Relaxed point defects in InCuS2 (Pna21)

Each is one defect in a periodic cell, named by the atoms that it adds and removes. Nearby atoms may have rearranged, and its site needn't be the most stable one. Unless it was free, the lattice is the bulk crystal's, which may come from another functional.

One Cu vacancy (Cu39In40S80, charge -1), relaxed in r2SCAN:
159
Lattice="0 15.594 0 6.7688 7.797 -12.8626 -13.5375 7.797 -6.4313" pbc="T T T"
S -2.898 14.721 -16.981
S -6.285 20.364 -17.014
S -2.898 22.506 -16.983
S -6.283 28.16 -16.981
S -6.143 16.688 -16.799
S -2.749 18.416 -16.804
S -6.139 24.465 -16.805
S -2.749 26.207 -16.8
In -3.971 12.659 -16.082
In -7.345 14.64 -16.089
In -0.585 14.622 -16.078
Cu -3.943 16.576 -16.066
Cu -0.555 18.508 -16.066
Cu -7.314 18.562 -16.058
In -4.021 20.447 -16.099
In -7.322 22.381 -16.096
In -0.597 22.417 -16.079
Cu -3.939 24.359 -16.071
Cu -7.322 26.301 -16.066
Cu -0.551 26.304 -16.064
S -0.491 10.83 -13.764
S -3.879 16.468 -13.767
S 2.887 16.464 -13.764
S -7.262 18.624 -13.754
S -0.492 18.627 -13.767
S -3.878 24.264 -13.771
S 2.893 24.272 -13.762
S -7.263 26.421 -13.767
S -4.018 12.777 -13.586
S 2.76 12.777 -13.573
S -7.403 14.517 -13.592
S -0.634 14.517 -13.584
S -4.015 20.577 -13.589
S 2.76 20.575 -13.582
S -7.404 22.316 -13.585
S -0.632 22.317 -13.583
In -2.804 10.726 -12.864
In 4.022 10.734 -12.873
Cu -6.214 12.681 -12.853
Cu -2.831 14.619 -12.852
In -6.192 16.563 -12.859
In 0.58 16.569 -12.861
In -9.574 18.525 -12.859
In -2.808 18.533 -12.87
In 3.979 18.519 -12.868
Cu 0.562 20.479 -12.852
Cu -9.598 22.415 -12.851
Cu -2.831 22.415 -12.854
Cu 3.949 22.421 -12.853
In -6.193 24.357 -12.868
In 0.59 24.365 -12.864
In -9.573 26.326 -12.85
Cu 0.566 12.682 -12.848
Cu -9.596 14.616 -12.848
Cu 3.975 14.631 -12.85
Cu -6.209 20.481 -12.85
S 3.873 6.92 -10.554
S -6.283 12.567 -10.553
S 0.49 12.565 -10.55
S -9.673 14.706 -10.552
S -2.894 14.716 -10.553
S -6.285 20.362 -10.55
S 0.488 20.363 -10.553
S -9.67 22.515 -10.551
S -2.897 22.513 -10.554
S 3.883 14.722 -10.545
S 0.633 8.873 -10.368
S -9.522 10.617 -10.366
S -2.751 10.614 -10.369
S 4.016 10.609 -10.369
S -6.136 16.664 -10.365
S 0.634 16.672 -10.366
S -9.522 18.409 -10.366
S -2.751 18.409 -10.373
S 4.018 18.408 -10.372
S -6.133 24.466 -10.372
In 2.813 12.661 -9.658
Cu -3.937 8.77 -9.632
Cu 2.831 8.77 -9.633
Cu -7.323 10.71 -9.632
Cu -0.554 10.711 -9.63
In -10.753 12.655 -9.593
In -3.974 12.66 -9.647
In -7.37 14.623 -9.644
In -0.581 14.623 -9.647
Cu -10.707 16.563 -9.627
Cu -3.937 16.566 -9.633
Cu 2.833 16.566 -9.632
Cu -7.323 18.505 -9.63
Cu -0.555 18.509 -9.632
In -10.742 20.456 -9.642
In -3.973 20.455 -9.649
In 2.803 20.456 -9.647
In -7.358 22.424 -9.648
In -0.586 22.422 -9.645
Cu -10.708 24.37 -9.622
S -10.646 8.672 -7.324
S -3.875 8.667 -7.334
S 2.89 8.668 -7.335
S -7.254 10.819 -7.333
S -0.488 10.821 -7.331
S -10.644 16.451 -7.328
S -3.871 16.47 -7.336
S 2.893 16.471 -7.336
S -7.263 18.622 -7.33
S -0.488 18.626 -7.334
S 2.753 4.982 -7.157
S -0.632 6.714 -7.156
S -4.012 12.778 -7.154
S 2.754 12.777 -7.159
S -7.395 14.519 -7.151
S -0.632 14.516 -7.156
S -10.778 20.574 -7.15
S -4.016 20.576 -7.158
S -7.401 22.311 -7.154
S -10.796 12.768 -7.144
Cu 0.564 4.883 -6.407
Cu -2.824 6.818 -6.415
In -12.975 8.816 -6.446
In -6.19 8.767 -6.428
In 0.581 8.758 -6.417
In -2.801 10.725 -6.427
In -9.586 10.76 -6.442
Cu -6.21 12.678 -6.42
Cu 0.561 12.679 -6.418
Cu -9.597 14.565 -6.426
Cu -2.826 14.619 -6.417
In -12.977 16.521 -6.442
In -6.185 16.565 -6.429
In 0.583 16.565 -6.427
In -9.584 18.508 -6.433
In -2.8 18.53 -6.424
Cu -12.973 20.478 -6.415
Cu -6.21 20.475 -6.417
Cu -9.597 22.418 -6.416
S -6.274 4.768 -4.118
S 0.485 4.773 -4.116
S -2.885 6.917 -4.121
S -6.277 12.565 -4.121
S 0.485 12.571 -4.119
S -2.891 14.718 -4.118
S -6.133 8.871 -3.934
S 0.632 8.87 -3.934
S -2.75 10.612 -3.934
S -6.135 16.666 -3.936
S 0.635 16.675 -3.94
S -2.753 18.412 -3.938
Cu -0.562 2.905 -3.171
In -3.961 4.869 -3.199
In -0.584 6.823 -3.157
Cu -3.934 8.764 -3.2
Cu -0.551 10.71 -3.196
In -3.968 12.662 -3.211
In -0.58 14.633 -3.201
Cu -3.937 16.569 -3.197
S -0.477 3.049 -0.902
S -0.478 10.826 -0.897
S -0.628 6.704 -0.71
S -0.62 14.52 -0.714
